Relaxed structures from a DFT study of SiBr2N(CH3)2 adsorbed on Si-terminated tetragonal WSi2(112)

They can include metastable forms and reference structures, such as a clean host or a free molecule. Learned potentials proposed many of the starting structures, and made any amorphous part.

A slab (Br2C2H6NSi61W24), relaxed in rev-vdW-DF2 with the first 48 atoms held:
96
Lattice="12.8777 0 0 -3.2607 9.6582 0 0 0 25" pbc="T T F"
Si 3.079 3.092 6
Si 9.518 3.092 6
Si -0.154 6.311 6
Si 6.285 6.311 6
Si 3.051 9.531 6
Si 9.49 9.531 6
Si 5.51 2.3 6.67
Si 11.949 2.3 6.67
Si 2.276 5.519 6.67
Si 8.715 5.519 6.67
Si -0.957 8.739 6.67
Si 5.482 8.739 6.67
W 1.479 1.485 7.322
W 7.918 1.485 7.322
W 4.685 4.705 7.322
W 11.124 4.705 7.322
W 1.451 7.924 7.322
W 7.89 7.924 7.322
Si 3.887 0.671 7.973
Si 10.326 0.671 7.973
Si 0.654 3.89 7.973
Si 7.093 3.89 7.973
Si 3.86 7.109 7.973
Si 10.299 7.109 7.973
Si 3.085 3.098 8.643
Si 9.524 3.098 8.643
Si -0.148 6.317 8.643
Si 6.29 6.317 8.643
Si 3.057 9.537 8.643
Si 9.496 9.537 8.643
W 5.493 2.283 9.294
W 11.932 2.283 9.294
W 2.26 5.503 9.294
W 8.699 5.503 9.294
W -0.973 8.722 9.294
W 5.465 8.722 9.294
Si 1.462 1.468 9.946
Si 7.901 1.468 9.946
Si 4.668 4.688 9.946
Si 11.107 4.688 9.946
Si 1.435 7.907 9.946
Si 7.874 7.907 9.946
Si 3.893 0.676 10.616
Si 10.332 0.676 10.616
Si 0.66 3.896 10.616
Si 7.099 3.896 10.616
Si 3.866 7.115 10.616
Si 10.304 7.115 10.616
W 3.077 3.096 11.265
W 9.514 3.091 11.27
W -0.156 6.31 11.27
W 6.273 6.316 11.294
W 3.055 9.514 11.275
W 9.492 9.521 11.267
Si 5.51 2.296 11.885
Si 11.947 2.298 11.883
Si 2.265 5.512 11.885
Si 8.71 5.506 11.888
Si -0.962 8.735 11.883
Si 5.464 8.751 11.869
Si 7.914 7.91 12.687
Si 7.907 1.449 12.779
Si 1.455 1.452 12.774
Si 4.664 4.673 12.777
Si 11.104 4.668 12.755
Si 1.428 7.903 12.78
W 3.909 0.705 13.172
W 10.371 0.702 13.168
W 0.663 3.908 13.158
W 7.129 3.911 13.184
W 10.323 7.14 13.187
W 3.897 7.155 13.295
Si 9.523 3.026 13.886
Si 3.094 3.066 13.874
Si 6.318 6.245 13.875
Si -0.16 6.3 13.881
Si 3.044 9.53 13.864
Si 9.491 9.5 13.888
Si 12.106 2.249 14.404
Si 5.651 2.259 14.417
Si 2.292 5.428 14.381
Si 8.97 5.384 14.404
Si 5.886 8.586 14.398
Si -0.843 8.738 14.405
Si 3.979 7.183 15.814
H 7.451 0.506 16.289
N 5.426 8.418 16.265
H 6.932 6.946 16.643
H 9.148 0.757 16.791
C 8.288 0.071 16.85
Br 4.567 5.325 17.032
C 6.585 7.902 17.049
H 7.403 8.638 16.991
Br 2.233 7.982 17.056
H 4.725 9.588 17.898
H 6.287 7.762 18.098

A slab (Br2C2H6NSi61W24), relaxed in rev-vdW-DF2 with the first 48 atoms held:
96
Lattice="12.8777 0 0 -3.2607 9.6582 0 0 0 25" pbc="T T F"
Si 3.079 3.092 6
Si 9.518 3.092 6
Si -0.154 6.311 6
Si 6.285 6.311 6
Si 3.051 9.531 6
Si 9.49 9.531 6
Si 5.51 2.3 6.67
Si 11.949 2.3 6.67
Si 2.276 5.519 6.67
Si 8.715 5.519 6.67
Si -0.957 8.739 6.67
Si 5.482 8.739 6.67
W 1.479 1.485 7.322
W 7.918 1.485 7.322
W 4.685 4.705 7.322
W 11.124 4.705 7.322
W 1.451 7.924 7.322
W 7.89 7.924 7.322
Si 3.887 0.671 7.973
Si 10.326 0.671 7.973
Si 0.654 3.89 7.973
Si 7.093 3.89 7.973
Si 3.86 7.109 7.973
Si 10.299 7.109 7.973
Si 3.085 3.098 8.643
Si 9.524 3.098 8.643
Si -0.148 6.317 8.643
Si 6.29 6.317 8.643
Si 3.057 9.537 8.643
Si 9.496 9.537 8.643
W 5.493 2.283 9.294
W 11.932 2.283 9.294
W 2.26 5.503 9.294
W 8.699 5.503 9.294
W -0.973 8.722 9.294
W 5.465 8.722 9.294
Si 1.462 1.468 9.946
Si 7.901 1.468 9.946
Si 4.668 4.688 9.946
Si 11.107 4.688 9.946
Si 1.435 7.907 9.946
Si 7.874 7.907 9.946
Si 3.893 0.676 10.616
Si 10.332 0.676 10.616
Si 0.66 3.896 10.616
Si 7.099 3.896 10.616
Si 3.866 7.115 10.616
Si 10.304 7.115 10.616
W 3.077 3.099 11.275
W 9.514 3.086 11.277
W -0.156 6.307 11.28
W 6.267 6.31 11.305
W 3.057 9.509 11.273
W 9.483 9.523 11.274
Si 5.515 2.286 11.888
Si 11.94 2.301 11.875
Si 2.256 5.533 11.852
Si 8.71 5.506 11.893
Si -0.96 8.732 11.882
Si 5.462 8.753 11.878
Si 1.454 1.434 12.74
Si 4.682 4.655 12.724
Si 7.923 7.893 12.681
Si 7.922 1.455 12.76
Si 11.11 4.666 12.755
Si 1.423 7.883 12.784
W 3.919 0.696 13.164
W 10.378 0.718 13.179
W 0.675 3.916 13.177
W 7.124 3.917 13.188
W 10.329 7.145 13.184
W 3.877 7.151 13.319
Si 3.055 9.531 13.846
Si 3.081 2.974 13.859
Si 9.525 3.031 13.9
Si 6.292 6.206 13.917
Si -0.151 6.259 13.9
Si 9.507 9.479 13.899
Si 5.977 8.535 14.343
Si -0.672 2.186 14.373
Si 5.756 2.178 14.422
Si 2.549 5.229 14.356
Si 9.01 5.375 14.406
Si -0.739 8.648 14.398
Si 3.536 7.207 15.796
H 4.766 4.599 16.17
N 2.817 5.479 16.262
H 3.462 3.514 16.745
H 0.806 6.013 16.717
C 3.855 4.542 16.782
Br 2.068 8.57 16.901
H 1.241 4.31 17.042
C 1.593 5.351 17.094
Br 5.352 7.481 17.231
H 4.1 4.809 17.82
H 1.825 5.618 18.136

A slab (Br2C2H6NSi61W24), relaxed in rev-vdW-DF2 with the first 48 atoms held:
96
Lattice="12.8777 0 0 -3.2607 9.6582 0 0 0 25" pbc="T T F"
Si 3.079 3.092 6
Si 9.518 3.092 6
Si -0.154 6.311 6
Si 6.285 6.311 6
Si 3.051 9.531 6
Si 9.49 9.531 6
Si 5.51 2.3 6.67
Si 11.949 2.3 6.67
Si 2.276 5.519 6.67
Si 8.715 5.519 6.67
Si -0.957 8.739 6.67
Si 5.482 8.739 6.67
W 1.479 1.485 7.322
W 7.918 1.485 7.322
W 4.685 4.705 7.322
W 11.124 4.705 7.322
W 1.451 7.924 7.322
W 7.89 7.924 7.322
Si 3.887 0.671 7.973
Si 10.326 0.671 7.973
Si 0.654 3.89 7.973
Si 7.093 3.89 7.973
Si 3.86 7.109 7.973
Si 10.299 7.109 7.973
Si 3.085 3.098 8.643
Si 9.524 3.098 8.643
Si -0.148 6.317 8.643
Si 6.29 6.317 8.643
Si 3.057 9.537 8.643
Si 9.496 9.537 8.643
W 5.493 2.283 9.294
W 11.932 2.283 9.294
W 2.26 5.503 9.294
W 8.699 5.503 9.294
W -0.973 8.722 9.294
W 5.465 8.722 9.294
Si 1.462 1.468 9.946
Si 7.901 1.468 9.946
Si 4.668 4.688 9.946
Si 11.107 4.688 9.946
Si 1.435 7.907 9.946
Si 7.874 7.907 9.946
Si 3.893 0.676 10.616
Si 10.332 0.676 10.616
Si 0.66 3.896 10.616
Si 7.099 3.896 10.616
Si 3.866 7.115 10.616
Si 10.304 7.115 10.616
W 3.071 3.083 11.274
W 9.524 3.07 11.273
W -0.158 6.305 11.277
W 6.283 6.318 11.275
W 3.05 9.526 11.28
W 9.472 9.529 11.305
Si 5.506 2.293 11.882
Si 11.929 2.315 11.877
Si 2.268 5.521 11.875
Si 8.721 5.505 11.888
Si -0.962 8.725 11.893
Si 5.462 8.752 11.852
Si 1.512 1.455 12.681
Si 4.659 4.653 12.741
Si 7.888 7.873 12.725
Si 7.89 1.443 12.784
Si 11.129 4.674 12.759
Si 1.439 7.885 12.756
W 3.917 0.706 13.185
W 0.707 3.938 13.178
W 7.125 3.914 13.164
W 3.882 7.135 13.178
W 10.33 7.136 13.188
W 10.345 0.712 13.318
Si 9.523 3.091 13.846
Si 3.096 3.039 13.9
Si 6.286 6.191 13.859
Si -0.146 6.25 13.9
Si 9.498 9.424 13.917
Si 3.056 9.478 13.901
Si -0.431 2.094 14.34
Si 5.729 2.208 14.397
Si 2.535 5.405 14.373
Si 8.964 5.395 14.421
Si 5.759 8.447 14.355
Si -0.663 8.594 14.407
Si 10.003 0.767 15.794
H 7.989 7.825 16.15
N 6.036 8.693 16.261
H 6.698 6.732 16.736
H 4.024 9.211 16.727
C 7.084 7.762 16.771
Br 8.527 2.12 16.902
H 4.473 7.51 17.048
C 4.818 8.555 17.1
Br 11.818 1.057 17.228
H 7.338 8.03 17.807
H 5.053 8.822 18.141

A slab (Br2C2H6NSi61W24), relaxed in rev-vdW-DF2 with the first 48 atoms held:
96
Lattice="12.8777 0 0 -3.2607 9.6582 0 0 0 25" pbc="T T F"
Si 3.079 3.092 6
Si 9.518 3.092 6
Si -0.154 6.311 6
Si 6.285 6.311 6
Si 3.051 9.531 6
Si 9.49 9.531 6
Si 5.51 2.3 6.67
Si 11.949 2.3 6.67
Si 2.276 5.519 6.67
Si 8.715 5.519 6.67
Si -0.957 8.739 6.67
Si 5.482 8.739 6.67
W 1.479 1.485 7.322
W 7.918 1.485 7.322
W 4.685 4.705 7.322
W 11.124 4.705 7.322
W 1.451 7.924 7.322
W 7.89 7.924 7.322
Si 3.887 0.671 7.973
Si 10.326 0.671 7.973
Si 0.654 3.89 7.973
Si 7.093 3.89 7.973
Si 3.86 7.109 7.973
Si 10.299 7.109 7.973
Si 3.085 3.098 8.643
Si 9.524 3.098 8.643
Si -0.148 6.317 8.643
Si 6.29 6.317 8.643
Si 3.057 9.537 8.643
Si 9.496 9.537 8.643
W 5.493 2.283 9.294
W 11.932 2.283 9.294
W 2.26 5.503 9.294
W 8.699 5.503 9.294
W -0.973 8.722 9.294
W 5.465 8.722 9.294
Si 1.462 1.468 9.946
Si 7.901 1.468 9.946
Si 4.668 4.688 9.946
Si 11.107 4.688 9.946
Si 1.435 7.907 9.946
Si 7.874 7.907 9.946
Si 3.893 0.676 10.616
Si 10.332 0.676 10.616
Si 0.66 3.896 10.616
Si 7.099 3.896 10.616
Si 3.866 7.115 10.616
Si 10.304 7.115 10.616
W 3.085 3.077 11.295
W 9.518 3.087 11.27
W -0.158 6.314 11.268
W 6.276 6.314 11.264
W 3.033 9.53 11.277
W 9.493 9.53 11.271
Si 5.527 2.279 11.867
Si 11.943 2.294 11.883
Si 2.266 5.516 11.887
Si 8.711 5.522 11.88
Si -0.963 8.723 11.875
Si 5.472 8.742 11.887
Si 4.671 4.722 12.688
Si 1.446 1.474 12.767
Si 7.886 1.474 12.797
Si 11.085 4.68 12.755
Si 1.423 7.909 12.773
Si 7.851 7.903 12.767
W 10.351 0.704 13.185
W 0.683 3.927 13.183
W 7.127 3.938 13.169
W 3.893 7.122 13.174
W 10.314 7.122 13.163
W 3.938 0.704 13.299
Si 3.021 3.122 13.878
Si 9.467 3.093 13.887
Si -0.196 6.319 13.877
Si 6.26 6.311 13.881
Si 3.07 9.516 13.867
Si 9.43 9.554 13.884
Si 11.857 2.516 14.401
Si 5.369 2.692 14.396
Si 8.684 5.649 14.4
Si 2.167 5.753 14.413
Si 5.502 8.806 14.417
Si -1.131 8.857 14.353
Si 3.981 0.785 15.813
H 6.96 1.002 16.279
N 5.209 2.231 16.264
H 3.743 3.743 16.642
C 6.523 1.832 16.847
H 7.205 2.695 16.795
Br 2.118 1.365 17.032
H 5.436 4.2 17.006
C 4.694 3.387 17.053
Br 1.507 8.691 17.054
H 6.382 1.522 17.892
H 4.544 3.083 18.099

A slab (Br2C2H6NSi61W24), relaxed in rev-vdW-DF2 with the first 48 atoms held:
96
Lattice="12.8777 0 0 -3.2607 9.6582 0 0 0 25" pbc="T T F"
Si 3.079 3.092 6
Si 9.518 3.092 6
Si -0.154 6.311 6
Si 6.285 6.311 6
Si 3.051 9.531 6
Si 9.49 9.531 6
Si 5.51 2.3 6.67
Si 11.949 2.3 6.67
Si 2.276 5.519 6.67
Si 8.715 5.519 6.67
Si -0.957 8.739 6.67
Si 5.482 8.739 6.67
W 1.479 1.485 7.322
W 7.918 1.485 7.322
W 4.685 4.705 7.322
W 11.124 4.705 7.322
W 1.451 7.924 7.322
W 7.89 7.924 7.322
Si 3.887 0.671 7.973
Si 10.326 0.671 7.973
Si 0.654 3.89 7.973
Si 7.093 3.89 7.973
Si 3.86 7.109 7.973
Si 10.299 7.109 7.973
Si 3.085 3.098 8.643
Si 9.524 3.098 8.643
Si -0.148 6.317 8.643
Si 6.29 6.317 8.643
Si 3.057 9.537 8.643
Si 9.496 9.537 8.643
W 5.493 2.283 9.294
W 11.932 2.283 9.294
W 2.26 5.503 9.294
W 8.699 5.503 9.294
W -0.973 8.722 9.294
W 5.465 8.722 9.294
Si 1.462 1.468 9.946
Si 7.901 1.468 9.946
Si 4.668 4.688 9.946
Si 11.107 4.688 9.946
Si 1.435 7.907 9.946
Si 7.874 7.907 9.946
Si 3.893 0.676 10.616
Si 10.332 0.676 10.616
Si 0.66 3.896 10.616
Si 7.099 3.896 10.616
Si 3.866 7.115 10.616
Si 10.304 7.115 10.616
W 3.078 3.098 11.276
W 9.514 3.086 11.277
W -0.155 6.306 11.28
W 6.267 6.31 11.305
W 3.058 9.509 11.273
W 9.483 9.522 11.274
Si 5.515 2.286 11.888
Si 11.94 2.301 11.875
Si 2.256 5.533 11.852
Si 8.71 5.505 11.893
Si -0.96 8.732 11.882
Si 5.463 8.754 11.876
Si 1.454 1.433 12.741
Si 4.682 4.654 12.724
Si 7.924 7.894 12.681
Si 7.923 1.455 12.759
Si 11.111 4.666 12.756
Si 1.423 7.882 12.784
W 3.92 0.694 13.164
W 10.379 0.718 13.178
W 0.677 3.915 13.178
W 7.124 3.917 13.188
W 10.329 7.145 13.185
W 3.878 7.151 13.318
Si 3.057 9.53 13.846
Si 3.081 2.97 13.859
Si 9.526 3.031 13.9
Si 6.293 6.205 13.917
Si -0.149 6.259 13.901
Si 9.507 9.478 13.9
Si 5.98 8.532 14.34
Si -0.672 2.186 14.373
Si 5.758 2.175 14.422
Si 2.556 5.226 14.355
Si 9.008 5.375 14.407
Si -0.739 8.648 14.397
Si 3.53 7.21 15.791
H 4.796 4.625 16.149
N 2.835 5.474 16.262
H 3.516 3.519 16.735
H 0.82 5.977 16.733
C 3.892 4.553 16.77
Br 2.046 8.553 16.9
H 1.282 4.279 17.051
C 1.62 5.326 17.104
Br 5.345 7.516 17.224
H 4.143 4.824 17.806
H 1.856 5.593 18.144
